Relaxed surfaces of BaNi2Si2 (Cmcm)

Miller indices refer to the conventional cell with roughly a = 6.5 Å, b = 5.3 Å, c = 11.3 Å. A slab's termination, or an adsorbate's site, needn't be the most stable one. Unless it was free, the lattice is the bulk crystal's, which may come from another functional.

A (001) slab (4 Ba, 8 Ni and 8 Si atoms), relaxed in r2SCAN:
20
Lattice="5.3261 0 0 0 6.4499 0 0 0 27.2844" pbc="T T F"
Ba 1.048 0 8.239
Si 1.001 3.225 9.969
Si 3.655 0 10.102
Ni 0.018 1.31 10.799
Ni 2.655 1.915 10.752
Ni 2.655 4.534 10.752
Ni 0.018 5.14 10.799
Si 4.32 3.225 11.437
Si 1.674 0 11.605
Ba 1.597 3.225 13.594
Ba 4.261 0 13.691
Si 4.337 3.225 15.679
Si 1.657 0 15.847
Ni 5.318 1.309 16.533
Ni 2.681 1.915 16.485
Ni 2.681 4.535 16.485
Ni 5.318 5.14 16.533
Si 0.992 3.225 17.182
Si 3.664 0 17.315
Ba 3.711 3.225 19.045

A (001) slab (2 Ba, 4 Ni and 4 Si atoms), relaxed in r2SCAN with the first 4 atoms held:
10
Lattice="4.1824 0 0 -0.7911 4.1069 0 0 0 25.1598" pbc="T T F"
Ni 3.168 0.838 10.771
Ni 0.224 3.269 10.771
Si 1.056 1.278 11.518
Ba 2.703 3.273 13.642
Ba 0.674 0.816 8.099
Si 2.339 2.833 9.949
Si 1.053 1.275 15.841
Ni 3.173 0.842 16.526
Ni 0.227 3.275 16.526
Si 2.334 2.827 17.164
